Relaxed surfaces of TaC2Ti2O3LiMg (P21/m)

Miller indices refer to the conventional cell with roughly a = 5.3 Å, b = 3.0 Å, c = 12.5 Å, beta = 98.1°. A slab's termination, or an adsorbate's site, needn't be the most stable one. Unless it was free, the lattice is the bulk crystal's, which may come from another functional.

A (10-2) slab (12 C, 6 Li, 6 Mg, 18 O, 6 Ta and 12 Ti atoms), relaxed in r2SCAN:
60
Lattice="3.05 0 0 0 15.2889 0 0 0 26.0368" pbc="T T F"
C 2.288 12.976 7.493
C 2.288 0.864 7.624
O 2.288 3.694 7.727
Li 0.763 7.922 7.677
O 2.288 10.08 7.724
Ti 0.763 11.483 7.71
Ta 0.763 14.573 7.706
O 2.288 6.669 7.784
Ti 0.763 2.3 7.907
Mg 0.763 5.33 7.889
Ti 2.288 9.924 9.743
C 0.763 11.397 9.72
Ti 2.288 0.707 9.822
O 0.763 2.154 9.818
Mg 2.288 6.691 9.831
Ta 2.288 12.997 9.795
C 0.763 14.564 9.796
O 0.763 5.377 9.895
O 0.763 8.408 9.851
Li 2.288 4.083 10.09
Li 0.763 5.067 11.815
O 2.288 0.74 11.901
C 2.288 9.87 11.889
Ta 0.763 11.457 11.932
Ti 0.763 14.515 11.929
Mg 0.763 2.41 12.033
O 2.288 3.721 11.984
O 2.288 7.007 11.981
Ti 0.763 8.413 11.973
C 2.288 13.053 11.981
Mg 2.288 3.691 14.004
O 0.763 2.38 14.053
O 0.763 5.362 14.136
Ti 2.288 6.876 14.108
C 0.763 8.337 14.056
Ta 2.288 9.933 14.105
C 0.763 11.521 14.148
Ti 2.288 12.977 14.064
O 0.763 14.384 14.056
Li 2.288 1.035 14.222
Li 0.763 2.019 15.946
O 2.288 0.725 16.142
O 2.288 3.948 16.218
Ti 0.763 5.394 16.215
C 2.288 6.826 16.241
Ta 0.763 8.394 16.242
O 2.288 12.982 16.186
Mg 0.763 14.7 16.206
C 2.288 9.993 16.317
Ti 0.763 11.466 16.294
Mg 2.288 0.772 18.148
Ti 2.288 3.801 18.13
O 0.763 2.407 18.309
Ta 2.288 6.817 18.331
Ti 2.288 9.908 18.327
O 0.763 11.31 18.313
O 0.763 14.722 18.253
C 0.763 5.238 18.413
Li 2.288 13.468 18.36
C 0.763 8.415 18.544

A (10-3) slab (12 C, 6 Li, 6 Mg, 18 O, 6 Ta and 12 Ti atoms), relaxed in r2SCAN:
60
Lattice="3.05 0 0 0 18.8454 0 0 0 25.6315" pbc="T T F"
O 2.288 5.688 7.551
Ti 0.763 6.996 7.826
C 2.288 8.507 7.968
Ta 0.763 9.998 8.542
Li 2.288 18.265 8.511
O 0.763 0.59 8.6
C 2.288 11.552 8.813
Mg 2.288 1.822 8.908
O 0.763 3.449 9.225
Ti 2.288 4.989 9.389
Ti 0.763 12.867 9.405
O 2.288 14.292 9.531
C 0.763 6.433 9.76
Mg 0.763 15.799 10.015
O 2.288 17.156 10.099
Ta 2.288 7.982 10.207
Li 0.763 18.568 10.376
C 0.763 9.509 10.574
Ti 2.288 10.901 10.927
O 2.288 1.626 10.99
O 0.763 12.32 11.246
Ti 0.763 3.022 11.292
C 2.288 4.45 11.523
Ta 0.763 5.98 11.92
Li 2.288 14.122 11.873
O 0.763 15.475 11.975
Mg 2.288 16.781 12.176
C 2.288 7.526 12.335
Ti 0.763 8.96 12.632
O 0.763 18.36 12.642
Ti 2.288 1.029 13
O 2.288 10.475 12.99
C 0.763 2.464 13.296
Mg 0.763 12.054 13.456
Ta 2.288 4.01 13.711
O 2.288 13.36 13.656
Li 0.763 14.713 13.758
C 0.763 5.54 14.109
Ti 2.288 6.967 14.339
O 2.288 16.515 14.386
O 0.763 8.364 14.641
Ti 0.763 17.934 14.705
C 2.288 0.481 15.058
Li 2.288 10.267 15.255
Ta 0.763 2.007 15.425
O 0.763 11.679 15.532
Mg 2.288 13.036 15.616
C 2.288 3.557 15.872
O 0.763 14.543 16.101
Ti 0.763 5.001 16.243
Ti 2.288 15.968 16.226
O 2.288 6.54 16.407
Mg 0.763 8.168 16.724
C 0.763 17.283 16.819
O 2.288 9.4 17.031
Li 0.763 10.57 17.121
Ta 2.288 18.837 17.089
C 0.763 1.483 17.664
Ti 2.288 2.993 17.806
O 0.763 4.302 18.08

A (001) slab (4 C, 2 Li, 2 Mg, 6 O, 2 Ta and 4 Ti atoms), relaxed in r2SCAN with the first 8 atoms held:
20
Lattice="3.05 0 0 0 5.2684 0 0 0 25.8915" pbc="T T F"
O 0.763 1.366 11.134
O 2.288 3.899 11.081
Ti 2.288 2.183 12.281
Ti 0.763 4.842 12.252
C 2.288 0.432 13.42
C 0.763 3.082 13.431
Ta 0.763 1.312 14.759
Ta 2.288 3.956 14.763
Mg 2.288 3.907 7.559
Li 0.763 1.253 7.864
O 0.763 4.727 8.508
O 2.288 2.213 8.616
Li 2.288 0.433 9.686
Mg 0.763 3.033 9.761
C 2.288 2.195 16.088
C 0.763 4.83 16.089
Ti 2.288 0.442 17.385
Ti 0.763 3.076 17.382
O 0.763 1.318 18.276
O 2.288 3.953 18.276
